Relaxed structures from a DFT study of Sc on Mo's site in free-standing monolayer 2H-MoTe2

They can include metastable forms and reference structures, such as a clean host or a free molecule. Learned potentials proposed many of the starting structures, and made any amorphous part.

A slab (Mo35ScTe72, net moment 3 μB), relaxed in rev-vdW-DF2:
108
Lattice="21.2289 0 0 -10.6145 18.3848 0 0 0 20" pbc="T T F"
Te 3.525 2.034 8.214
Te 7.078 2.041 8.19
Te 10.615 2.046 8.183
Te 14.153 2.041 8.189
Te 17.708 2.034 8.212
Te 0.002 2.166 8.162
Te 5.307 5.11 8.192
Te 8.845 5.107 8.193
Te 12.385 5.107 8.191
Te 15.925 5.11 8.19
Te -1.778 5.166 8.162
Te 1.781 5.167 8.162
Te -3.542 8.185 8.187
Te 0.001 8.189 8.195
Te 3.543 8.185 8.189
Te 7.079 8.17 8.187
Te 10.615 8.173 8.194
Te 14.151 8.17 8.185
Te -5.298 11.225 8.187
Te -1.764 11.238 8.183
Te 1.765 11.238 8.184
Te 5.298 11.225 8.189
Te 8.842 11.234 8.193
Te 12.386 11.235 8.192
Te -7.03 14.259 8.161
Te -3.523 14.291 8.194
Te 0 14.294 8.182
Te 3.524 14.29 8.194
Te 7.03 14.258 8.162
Te 10.614 14.315 8.216
Te -8.737 17.3 8.161
Te -5.251 17.343 8.162
Te 5.252 17.343 8.161
Te 8.739 17.299 8.161
Te -1.755 17.361 8.185
Te 1.756 17.361 8.185
Sc 0.001 -0.001 10
Mo 10.615 0.007 9.997
Mo 5.313 3.067 10
Mo 8.85 3.059 9.998
Mo 12.382 3.059 9.997
Mo 15.919 3.066 9.998
Mo -1.788 3.181 9.999
Mo 1.79 3.183 9.999
Mo -3.536 6.149 9.999
Mo 0.002 6.14 10
Mo 3.538 6.148 10.001
Mo 7.074 6.134 10.001
Mo 10.615 6.128 10
Mo 14.156 6.134 9.999
Mo -1.774 9.206 10
Mo 1.775 9.207 10.001
Mo 5.314 9.189 10.002
Mo 8.839 9.192 10.002
Mo 12.391 9.192 10.001
Mo 15.916 9.189 10
Mo -7.059 12.248 10
Mo -3.528 12.245 9.999
Mo 3.529 12.246 10.001
Mo 7.058 12.247 10.002
Mo 10.615 12.25 10.002
Mo 0 12.257 10
Mo -8.75 15.244 10
Mo 8.751 15.243 10.001
Mo -5.298 15.315 9.999
Mo -1.754 15.319 9.998
Mo 1.755 15.319 9.998
Mo 5.298 15.315 10
Mo -6.964 18.342 10
Mo 6.966 18.343 9.999
Mo -3.521 18.374 9.998
Mo 3.522 18.375 9.997
Te 3.525 2.034 11.785
Te 7.079 2.04 11.807
Te 10.616 2.045 11.813
Te 14.152 2.041 11.806
Te 17.707 2.034 11.785
Te 0.002 2.166 11.837
Te 5.307 5.109 11.809
Te 8.846 5.106 11.807
Te 12.386 5.106 11.806
Te 15.924 5.109 11.807
Te -1.779 5.166 11.837
Te 1.781 5.166 11.838
Te -3.542 8.184 11.813
Te 0 8.189 11.806
Te 3.543 8.184 11.814
Te 7.079 8.169 11.817
Te 10.616 8.171 11.808
Te 14.152 8.169 11.815
Te -5.297 11.225 11.813
Te -1.764 11.238 11.816
Te 1.764 11.239 11.817
Te 5.297 11.225 11.815
Te 8.842 11.235 11.811
Te 12.387 11.234 11.81
Te -7.03 14.26 11.839
Te -3.523 14.291 11.804
Te 0 14.295 11.815
Te 3.523 14.292 11.805
Te 7.03 14.26 11.839
Te 10.615 14.316 11.786
Te -8.738 17.301 11.839
Te -5.249 17.344 11.837
Te 5.251 17.344 11.836
Te 8.739 17.3 11.838
Te -1.754 17.361 11.811
Te 1.756 17.362 11.81

A slab (Mo35ScTe72, charge -1, net moment 2 μB), relaxed in rev-vdW-DF2:
108
Lattice="21.2289 0 0 -10.6145 18.3848 0 0 0 20" pbc="T T F"
Te 0.007 2.148 8.146
Te -8.751 17.318 8.145
Te 3.546 2.048 8.179
Te 7.081 2.042 8.198
Te 10.616 2.042 8.192
Te 14.159 2.036 8.192
Te 17.724 2.027 8.232
Te 1.782 5.136 8.198
Te 5.309 5.113 8.198
Te 8.849 5.109 8.188
Te 12.388 5.105 8.197
Te 15.928 5.106 8.191
Te -1.775 5.163 8.159
Te -3.538 8.182 8.193
Te 0.004 8.187 8.192
Te 3.538 8.184 8.18
Te 7.076 8.173 8.193
Te 10.615 8.176 8.197
Te 14.153 8.171 8.186
Te -5.298 11.23 8.192
Te -1.766 11.237 8.183
Te 1.761 11.236 8.188
Te 5.293 11.223 8.19
Te 8.842 11.244 8.192
Te 12.385 11.241 8.191
Te -7.032 14.266 8.158
Te -3.524 14.295 8.192
Te -0.004 14.293 8.187
Te 3.516 14.287 8.194
Te 7.016 14.256 8.156
Te 10.617 14.336 8.233
Te 5.241 17.334 8.157
Te 8.734 17.298 8.172
Te -5.278 17.36 8.197
Te -1.759 17.357 8.179
Te 1.752 17.358 8.189
Sc 0.022 0.012 10.001
Mo 3.597 0.031 10
Mo 1.825 3.101 10
Mo 5.306 3.064 10
Mo 8.853 3.071 10
Mo 12.389 3.055 10
Mo 15.92 3.067 10
Mo -1.747 3.186 10
Mo -3.534 6.142 10
Mo 7.086 6.132 10.001
Mo 10.614 6.128 10
Mo 14.161 6.134 10
Mo -0.017 6.15 10.001
Mo 3.548 6.169 10.001
Mo -1.766 9.208 10.001
Mo 1.776 9.201 10.001
Mo 5.3 9.189 10.001
Mo 8.84 9.202 10.001
Mo 12.393 9.196 10
Mo 15.918 9.19 10
Mo 3.525 12.246 10.001
Mo 7.053 12.248 10.001
Mo -7.063 12.254 10
Mo -3.524 12.251 10
Mo -0.005 12.254 10.001
Mo 10.616 12.252 10
Mo 8.719 15.241 10
Mo -8.729 15.279 9.999
Mo -5.299 15.296 10
Mo -1.758 15.323 10.001
Mo 1.752 15.315 10.001
Mo 5.286 15.308 10.001
Mo 6.946 18.317 10
Mo -3.501 18.372 10
Mo -0.007 18.38 10.001
Mo 3.519 18.368 10
Te 3.546 2.048 11.822
Te 7.081 2.042 11.803
Te 10.616 2.042 11.809
Te 14.159 2.036 11.808
Te 17.724 2.027 11.767
Te 1.781 5.136 11.804
Te 5.309 5.113 11.804
Te 8.849 5.109 11.813
Te 12.388 5.105 11.804
Te 15.928 5.106 11.809
Te -1.775 5.163 11.841
Te -3.538 8.182 11.808
Te 0.003 8.187 11.809
Te 3.538 8.184 11.823
Te 7.077 8.173 11.809
Te 10.615 8.176 11.804
Te 14.153 8.171 11.814
Te -5.298 11.23 11.808
Te -1.767 11.237 11.818
Te 1.761 11.236 11.815
Te 5.294 11.224 11.813
Te 8.842 11.244 11.809
Te 12.386 11.241 11.809
Te -7.032 14.266 11.841
Te -3.524 14.295 11.808
Te -0.005 14.293 11.815
Te 3.516 14.287 11.808
Te 7.017 14.257 11.845
Te 10.617 14.337 11.766
Te 5.242 17.334 11.844
Te 8.733 17.298 11.828
Te -5.278 17.36 11.803
Te -1.759 17.357 11.822
Te 1.752 17.358 11.812
Te 0.007 2.149 11.855
Te -8.751 17.317 11.855

A slab (Mo35ScTe72, charge -2, net moment 1 μB), relaxed in rev-vdW-DF2:
108
Lattice="21.2289 0 0 -10.6145 18.3848 0 0 0 20" pbc="T T F"
Te 0.009 2.152 8.148
Te -1.769 5.17 8.15
Te -8.781 17.327 8.13
Te 8.757 17.303 8.148
Te 3.532 2.037 8.199
Te 7.078 2.037 8.195
Te 10.618 2.039 8.191
Te 14.167 2.031 8.191
Te 1.774 5.146 8.185
Te 5.3 5.108 8.199
Te 8.845 5.105 8.193
Te 12.393 5.101 8.201
Te 15.939 5.1 8.192
Te -3.537 8.185 8.194
Te 0.003 8.193 8.192
Te 3.537 8.187 8.181
Te 7.073 8.173 8.195
Te 10.616 8.172 8.193
Te 14.158 8.17 8.191
Te -5.298 11.235 8.185
Te -1.768 11.242 8.184
Te 1.761 11.24 8.189
Te 5.293 11.229 8.181
Te 8.841 11.24 8.198
Te 12.389 11.237 8.195
Te -7.063 14.286 8.187
Te -3.533 14.296 8.192
Te -0.006 14.295 8.185
Te 3.521 14.286 8.191
Te 7.046 14.277 8.186
Te 10.616 14.306 8.197
Te 5.253 17.332 8.15
Te -5.287 17.358 8.186
Te -1.764 17.356 8.185
Te 1.758 17.355 8.194
Te 17.745 2.011 8.253
Mo 12.392 3.048 10
Mo 1.814 3.138 10
Mo 5.311 3.06 10
Mo 8.852 3.062 10
Mo 15.922 3.063 10
Mo -1.731 3.215 10
Mo -3.525 6.145 10
Mo 7.077 6.129 10
Mo 10.616 6.127 10
Mo 14.171 6.129 10
Mo -0.015 6.157 10
Mo 3.536 6.168 10
Mo -5.307 9.2 10
Mo -1.766 9.213 10
Mo 1.774 9.206 10
Mo 5.297 9.199 10
Mo 8.845 9.192 10
Mo 12.389 9.187 10
Mo -7.053 12.244 10
Mo 3.529 12.246 10
Mo 7.042 12.238 10
Mo -3.53 12.252 10
Mo -0.006 12.26 10
Mo 10.619 12.256 10
Mo 8.809 15.247 9.999
Mo -8.817 15.278 10
Mo -5.294 15.314 10
Mo -1.761 15.316 10
Mo 1.753 15.307 10
Mo 5.274 15.32 10
Mo 6.967 18.276 10
Sc -10.606 18.382 10.001
Mo -7.024 18.377 10
Mo -3.515 18.371 10
Mo -0.006 18.38 10
Mo 3.53 18.366 10
Te 17.745 2.011 11.747
Te 3.531 2.037 11.8
Te 7.078 2.037 11.804
Te 10.618 2.039 11.808
Te 14.167 2.031 11.808
Te 1.774 5.146 11.814
Te 5.3 5.108 11.801
Te 8.845 5.105 11.806
Te 12.393 5.101 11.798
Te 15.939 5.1 11.807
Te -1.769 5.17 11.85
Te -3.537 8.186 11.805
Te 0.003 8.193 11.807
Te 3.537 8.187 11.818
Te 7.073 8.173 11.804
Te 10.616 8.172 11.806
Te 14.158 8.17 11.808
Te -5.298 11.235 11.814
Te -1.768 11.242 11.815
Te 1.761 11.24 11.811
Te 5.293 11.229 11.818
Te 8.841 11.241 11.801
Te 12.389 11.237 11.804
Te -7.063 14.286 11.812
Te -3.533 14.296 11.807
Te -0.006 14.295 11.815
Te 3.521 14.286 11.808
Te 7.046 14.277 11.812
Te 10.616 14.307 11.802
Te 5.253 17.332 11.849
Te -5.287 17.358 11.813
Te -1.764 17.356 11.814
Te 1.758 17.355 11.805
Te 0.009 2.153 11.852
Te -8.781 17.326 11.87
Te 8.756 17.302 11.852
